Relaxed structures from a DFT study of CC(O)CHCO adsorbed on Ru(10-11)

They can include metastable forms and reference structures, such as a clean host or a free molecule. Learned potentials proposed many of the starting structures, and made any amorphous part.

A slab (C4HO2Ru56), relaxed in rev-vdW-DF2 with the first 28 atoms held:
63
Lattice="9.7555 0 0 -4.8777 9.4871 0 0 0 22.5" pbc="T T F"
Ru 3.493 0 6
Ru 8.371 1.355 6
Ru 3.493 2.711 6
Ru -1.385 4.066 6
Ru 3.493 5.421 6
Ru -1.385 6.777 6
Ru 3.493 8.132 6
Ru 0.866 0 6.343
Ru 5.743 1.355 6.343
Ru 0.866 2.711 6.343
Ru 5.744 4.066 6.343
Ru 0.866 5.421 6.343
Ru 5.744 6.777 6.343
Ru 0.866 8.132 6.343
Ru 7.241 0 8.058
Ru 2.363 1.355 8.058
Ru 7.241 2.711 8.058
Ru 2.363 4.066 8.058
Ru -2.515 5.421 8.058
Ru 2.363 6.777 8.058
Ru -2.515 8.132 8.058
Ru 4.614 0 8.401
Ru -0.264 1.355 8.401
Ru 4.614 2.711 8.401
Ru -0.264 4.066 8.401
Ru 4.614 5.421 8.401
Ru -0.264 6.777 8.401
Ru 4.614 8.132 8.401
Ru 6.125 1.345 10.108
Ru 6.117 4.069 10.123
Ru 1.221 5.43 10.126
Ru 6.108 6.78 10.147
Ru 1.222 8.134 10.121
Ru 1.218 0.012 10.159
Ru 1.226 2.721 10.167
Ru 3.464 1.375 10.489
Ru -1.388 2.715 10.469
Ru 3.464 4.083 10.489
Ru -1.403 5.436 10.47
Ru 3.475 6.782 10.493
Ru -1.41 8.158 10.479
Ru 3.478 9.478 10.487
Ru 5.032 0.013 12.125
Ru 0.115 1.373 12.141
Ru 0.101 4.074 12.14
Ru 0.122 6.788 12.131
Ru 5.061 2.704 12.175
Ru 5.019 8.161 12.183
Ru 4.977 5.483 12.329
Ru 7.222 1.386 12.413
Ru 7.26 4.103 12.42
Ru -2.489 6.792 12.443
Ru -2.522 9.486 12.421
Ru 2.359 2.653 12.546
Ru 2.327 5.453 12.495
Ru 2.304 8.194 12.497
C 3.974 3.941 13.256
C 3.812 6.376 13.826
O 3.83 7.723 13.928
C 3.049 4.181 14.352
O 2.294 3.172 14.683
C 2.949 5.583 14.669
H 2.298 6.002 15.439

A slab (C4HO2Ru56), relaxed in rev-vdW-DF2 with the first 28 atoms held:
63
Lattice="9.7555 0 0 -4.8777 9.4871 0 0 0 22.5" pbc="T T F"
Ru 3.493 0 6
Ru 8.371 1.355 6
Ru 3.493 2.711 6
Ru -1.385 4.066 6
Ru 3.493 5.421 6
Ru -1.385 6.777 6
Ru 3.493 8.132 6
Ru 0.866 0 6.343
Ru 5.743 1.355 6.343
Ru 0.866 2.711 6.343
Ru 5.744 4.066 6.343
Ru 0.866 5.421 6.343
Ru 5.744 6.777 6.343
Ru 0.866 8.132 6.343
Ru 7.241 0 8.058
Ru 2.363 1.355 8.058
Ru 7.241 2.711 8.058
Ru 2.363 4.066 8.058
Ru -2.515 5.421 8.058
Ru 2.363 6.777 8.058
Ru -2.515 8.132 8.058
Ru 4.614 0 8.401
Ru -0.264 1.355 8.401
Ru 4.614 2.711 8.401
Ru -0.264 4.066 8.401
Ru 4.614 5.421 8.401
Ru -0.264 6.777 8.401
Ru 4.614 8.132 8.401
Ru 1.211 2.698 10.116
Ru 1.226 5.417 10.128
Ru 6.086 6.789 10.138
Ru 1.242 8.139 10.146
Ru -3.659 9.484 10.128
Ru 6.102 1.364 10.152
Ru 6.081 4.072 10.152
Ru 8.338 0.005 10.485
Ru 3.456 1.354 10.479
Ru 8.332 2.721 10.477
Ru 3.457 4.071 10.486
Ru -1.396 5.434 10.484
Ru 3.466 6.778 10.487
Ru -1.401 8.142 10.481
Ru 0.137 1.33 12.136
Ru 0.131 4.05 12.123
Ru 5.001 5.445 12.137
Ru 5.002 8.151 12.134
Ru 5.055 0.072 12.226
Ru 5.003 2.758 12.157
Ru 0.15 6.714 12.187
Ru 7.29 1.414 12.441
Ru 7.223 4.085 12.412
Ru 2.358 5.378 12.411
Ru 2.261 2.732 12.495
Ru -2.541 6.719 12.484
Ru 2.378 8.109 12.497
Ru 2.42 0.024 12.597
C -1.237 7.981 13.319
C 3.797 1.017 13.81
O 3.768 2.355 13.926
C -0.079 8.374 14.094
O 0.962 7.511 14.154
C 4.853 0.277 14.444
H 5.623 0.726 15.074

A slab (C4HO2Ru56), relaxed in rev-vdW-DF2 with the first 28 atoms held:
63
Lattice="9.7555 0 0 -4.8777 9.4871 0 0 0 22.5" pbc="T T F"
Ru 3.493 0 6
Ru 8.371 1.355 6
Ru 3.493 2.711 6
Ru -1.385 4.066 6
Ru 3.493 5.421 6
Ru -1.385 6.777 6
Ru 3.493 8.132 6
Ru 0.866 0 6.343
Ru 5.743 1.355 6.343
Ru 0.866 2.711 6.343
Ru 5.744 4.066 6.343
Ru 0.866 5.421 6.343
Ru 5.744 6.777 6.343
Ru 0.866 8.132 6.343
Ru 7.241 0 8.058
Ru 2.363 1.355 8.058
Ru 7.241 2.711 8.058
Ru 2.363 4.066 8.058
Ru -2.515 5.421 8.058
Ru 2.363 6.777 8.058
Ru -2.515 8.132 8.058
Ru 4.614 0 8.401
Ru -0.264 1.355 8.401
Ru 4.614 2.711 8.401
Ru -0.264 4.066 8.401
Ru 4.614 5.421 8.401
Ru -0.264 6.777 8.401
Ru 4.614 8.132 8.401
Ru 6.107 1.355 10.126
Ru 1.209 2.724 10.134
Ru 1.224 5.427 10.12
Ru 1.219 8.127 10.117
Ru 1.212 0.009 10.156
Ru 6.114 4.076 10.154
Ru 6.096 6.778 10.162
Ru 8.345 -0.001 10.489
Ru 3.463 1.365 10.476
Ru 8.348 2.716 10.48
Ru 3.482 4.091 10.481
Ru -1.408 5.435 10.471
Ru 3.466 6.773 10.496
Ru -1.42 8.144 10.478
Ru 5.014 0.007 12.13
Ru 0.114 1.379 12.142
Ru 0.145 4.088 12.12
Ru 0.137 6.761 12.132
Ru 5.008 2.709 12.178
Ru 5.019 8.164 12.169
Ru 5.052 5.431 12.284
Ru 2.351 0.019 12.416
Ru 7.195 1.382 12.417
Ru 7.289 4.058 12.44
Ru -2.471 6.798 12.441
Ru 2.34 2.65 12.469
Ru 2.258 8.17 12.491
Ru 2.42 5.435 12.568
C 3.682 3.882 13.33
C 3.795 6.422 13.784
O 3.79 7.769 13.879
C 4.699 5.646 14.557
C 4.318 4.216 14.658
H 5.391 6.099 15.274
O 4.558 3.454 15.576

A slab (C4HO2Ru56), relaxed in rev-vdW-DF2 with the first 28 atoms held:
63
Lattice="9.7555 0 0 -4.8777 9.4871 0 0 0 22.5" pbc="T T F"
Ru 3.493 0 6
Ru 8.371 1.355 6
Ru 3.493 2.711 6
Ru -1.385 4.066 6
Ru 3.493 5.421 6
Ru -1.385 6.777 6
Ru 3.493 8.132 6
Ru 0.866 0 6.343
Ru 5.743 1.355 6.343
Ru 0.866 2.711 6.343
Ru 5.744 4.066 6.343
Ru 0.866 5.421 6.343
Ru 5.744 6.777 6.343
Ru 0.866 8.132 6.343
Ru 7.241 0 8.058
Ru 2.363 1.355 8.058
Ru 7.241 2.711 8.058
Ru 2.363 4.066 8.058
Ru -2.515 5.421 8.058
Ru 2.363 6.777 8.058
Ru -2.515 8.132 8.058
Ru 4.614 0 8.401
Ru -0.264 1.355 8.401
Ru 4.614 2.711 8.401
Ru -0.264 4.066 8.401
Ru 4.614 5.421 8.401
Ru -0.264 6.777 8.401
Ru 4.614 8.132 8.401
Ru 1.227 0.005 10.13
Ru 6.091 1.366 10.148
Ru 6.105 4.068 10.138
Ru 6.087 6.78 10.145
Ru 1.234 2.718 10.158
Ru 1.236 5.443 10.156
Ru 1.215 8.14 10.15
Ru 8.344 0.007 10.492
Ru 3.471 1.365 10.485
Ru 8.356 2.714 10.454
Ru 3.463 4.086 10.485
Ru -1.388 5.415 10.488
Ru 3.47 6.794 10.49
Ru -1.409 8.13 10.483
Ru 4.981 0.018 12.146
Ru 5.002 2.717 12.134
Ru 5.001 5.423 12.141
Ru 0.115 6.813 12.137
Ru 5.007 8.129 12.141
Ru 0.121 1.357 12.18
Ru 0.161 4.06 12.213
Ru 7.226 4.097 12.449
Ru -2.547 6.773 12.41
Ru 2.326 8.159 12.417
Ru -2.557 9.482 12.421
Ru 7.22 1.325 12.47
Ru 2.402 2.662 12.455
Ru 2.392 5.449 12.51
C -1.144 2.714 13.238
C 0.854 4.132 14.187
O 1.837 4.964 14.396
C -0.905 2.596 14.718
C 0.211 3.39 15.169
O 8.108 1.852 15.377
H 0.496 3.442 16.222

A slab (C4HO2Ru56), relaxed in rev-vdW-DF2 with the first 28 atoms held:
63
Lattice="9.7555 0 0 -4.8777 9.4871 0 0 0 22.5" pbc="T T F"
Ru 3.493 0 6
Ru 8.371 1.355 6
Ru 3.493 2.711 6
Ru -1.385 4.066 6
Ru 3.493 5.421 6
Ru -1.385 6.777 6
Ru 3.493 8.132 6
Ru 0.866 0 6.343
Ru 5.743 1.355 6.343
Ru 0.866 2.711 6.343
Ru 5.744 4.066 6.343
Ru 0.866 5.421 6.343
Ru 5.744 6.777 6.343
Ru 0.866 8.132 6.343
Ru 7.241 0 8.058
Ru 2.363 1.355 8.058
Ru 7.241 2.711 8.058
Ru 2.363 4.066 8.058
Ru -2.515 5.421 8.058
Ru 2.363 6.777 8.058
Ru -2.515 8.132 8.058
Ru 4.614 0 8.401
Ru -0.264 1.355 8.401
Ru 4.614 2.711 8.401
Ru -0.264 4.066 8.401
Ru 4.614 5.421 8.401
Ru -0.264 6.777 8.401
Ru 4.614 8.132 8.401
Ru 6.118 1.35 10.116
Ru 1.221 2.726 10.145
Ru 6.118 4.069 10.13
Ru 1.224 5.43 10.137
Ru 1.223 8.131 10.126
Ru 1.221 0.01 10.15
Ru 6.104 6.776 10.152
Ru 3.472 1.37 10.478
Ru 8.357 2.71 10.473
Ru 3.476 4.093 10.487
Ru -1.407 5.434 10.472
Ru 3.468 6.774 10.504
Ru -1.406 8.151 10.476
Ru 3.476 9.482 10.488
Ru 5.03 0.009 12.129
Ru 0.121 1.376 12.134
Ru 0.115 4.077 12.132
Ru 0.125 6.779 12.138
Ru 5.033 2.722 12.191
Ru 5.041 8.163 12.17
Ru 4.967 5.459 12.317
Ru 2.359 0.012 12.417
Ru 7.204 1.394 12.415
Ru 7.251 4.098 12.425
Ru -2.493 6.78 12.439
Ru 2.36 2.649 12.456
Ru 2.347 5.417 12.543
Ru 2.296 8.187 12.496
C 3.793 3.897 13.305
C 3.859 6.421 13.805
O 3.855 7.774 13.882
C 3.395 4.216 14.724
C 3.118 5.661 14.744
O 3.188 3.401 15.612
H 2.56 6.128 15.56
